Relaxed structures: AlAs/ZnS0.0625Se0.9375 on GaAs(110)

Each layer is strained to the substrate's lattice, and an alloy is one quasirandom cell.

A superlattice of the two layers (Al32As32S2Se30Zn32), relaxed in r2SCAN:
128
Lattice="7.9917 0 0 0 11.302 0 0 0 31.9362" pbc="T T T"
Al 0 0.016 1.046
As 1.999 4.293 1.017
As 5.993 4.293 1.017
As 1.999 9.938 1.013
As 5.993 9.938 1.013
Al 3.996 0.018 1.06
Al 0 5.671 1.062
Al 3.996 5.677 1.051
As 0 1.49 3.001
As 3.996 1.49 3.011
Al 1.998 2.908 3.022
Al 5.993 2.908 3.022
As 0 7.143 3.013
As 3.996 7.143 3.008
Al 1.998 8.559 3.023
Al 5.994 8.559 3.023
Al 0 0.077 5.013
Al 3.996 0.075 5.017
As 1.998 4.31 5.03
As 5.994 4.31 5.03
Al 0 5.726 5.017
Al 3.996 5.726 5.015
As 1.998 9.962 5.03
As 5.994 9.962 5.03
As 0 1.485 7.021
As 3.996 1.486 7.02
Al 1.998 2.9 7.031
Al 5.994 2.9 7.031
As 0 7.137 7.02
As 3.996 7.137 7.021
Al 1.998 8.552 7.031
Al 5.994 8.552 7.031
Al 0 0.077 9.028
Al 3.996 0.075 9.023
As 1.998 4.31 9.035
As 5.994 4.31 9.035
Al 0 5.725 9.022
Al 3.996 5.725 9.024
As 1.998 9.963 9.035
As 5.994 9.963 9.035
As 0 1.483 11.036
As 3.996 1.485 11.023
Al 1.998 2.901 11.04
Al 5.994 2.901 11.04
As 0 7.136 11.022
As 3.996 7.136 11.026
Al 1.998 8.551 11.038
Al 5.994 8.551 11.038
Al 0 0.077 13.046
Al 3.996 0.081 13.03
As 1.999 4.319 13.045
As 5.993 4.319 13.045
Al 0 5.735 13.03
Al 3.996 5.739 13.038
As 1.999 9.964 13.046
As 5.992 9.964 13.046
As 3.996 1.464 15.034
Al 1.996 2.842 14.993
Al 5.996 2.842 14.993
As 0 7.115 15.039
Al 1.995 8.499 15.004
Al 5.996 8.499 15.004
As 0 1.46 15.058
As 3.996 7.115 15.055
Zn 3.996 0.012 16.954
Zn 0 0.068 17.027
Se 1.989 4.171 17.044
Se 6.003 4.171 17.044
Zn 3.996 5.644 16.965
Zn 0 5.657 16.951
Se 1.986 9.859 17.042
Se 6.005 9.859 17.042
S 0 1.33 19.033
Se 3.996 1.336 19.023
Zn 1.933 2.68 19.018
Zn 6.058 2.68 19.018
Se 0 6.98 19.024
Se 3.996 6.979 19.028
Zn 1.999 8.388 19.018
Zn 5.993 8.388 19.018
Se 1.989 4.142 20.989
Se 6.002 4.142 20.989
Zn 0 5.567 21.013
Zn 3.996 5.556 21.01
Se 1.986 9.83 20.994
Se 6.006 9.83 20.994
Zn 3.996 11.224 21.01
Zn 0 11.275 20.953
Se 0 1.331 23.003
Se 3.996 1.338 23.005
Zn 1.992 2.747 22.997
Zn 5.999 2.747 22.997
Se 0 6.986 23.005
Se 3.996 6.989 23.005
Zn 1.988 8.412 22.997
Zn 6.004 8.412 22.997
Se 1.99 4.145 24.998
Se 6.002 4.145 24.998
Zn 0 5.569 24.998
Zn 3.996 5.558 25
Se 1.986 9.831 24.994
Se 6.006 9.831 24.994
Zn 3.996 11.225 25
Zn 0 11.276 25.053
S 0 1.337 26.975
Se 3.996 1.342 26.989
Zn 1.934 2.691 26.974
Zn 6.058 2.691 26.974
Se 0 6.986 26.991
Se 3.996 6.985 26.986
Zn 1.999 8.4 26.975
Zn 5.993 8.4 26.975
Zn 0 11.268 28.889
Se 1.988 4.13 28.951
Se 6.004 4.13 28.952
Zn 3.996 5.535 28.955
Zn 0 5.552 28.971
Se 1.984 9.827 28.952
Se 6.008 9.827 28.952
Zn 3.996 11.212 28.969
Se 0 1.363 30.934
Se 3.996 7.016 30.936
Se 3.996 1.367 30.961
Zn 1.993 2.838 31.04
Zn 5.999 2.838 31.04
Se 0 7.015 30.954
Zn 1.991 8.496 31.024
Zn 6.001 8.496 31.024
